Relaxed crystal structures

MgTe (P63mc), relaxed in HSEsol:
{"group": "P6_3mc", "cell": {"a": 4.556, "c": 7.372}, "sites": [["Mg", "2b", "1/3", "2/3", 0], ["Te", "2b", "1/3", "2/3", 0.3777]]}

ZnInAsTe (R3m), relaxed in HSEsol:
{"group": "R3m", "cell": {"a": 4.282, "c": 21.021}, "sites": [["Zn", "3a", 0, 0, 0], ["In", "3a", 0, 0, 0.4877], ["As", "3a", 0, 0, 0.1154], ["Te", "3a", 0, 0, 0.6223]]}

CdAlSbTe (Cc), relaxed in HSEsol:
{"group": "Cc", "cell": {"a": 8.96, "b": 8.954, "c": 7.658, "beta": 125.77}, "sites": [["Cd", "4a", 0, 0.1321, 0], ["Al", "4a", 0.0131, 0.38, 0.4992], ["Sb", "4a", 0.1228, 0.3862, 0.2493], ["Te", "4a", 0.1456, 0.1368, 0.7497]]}
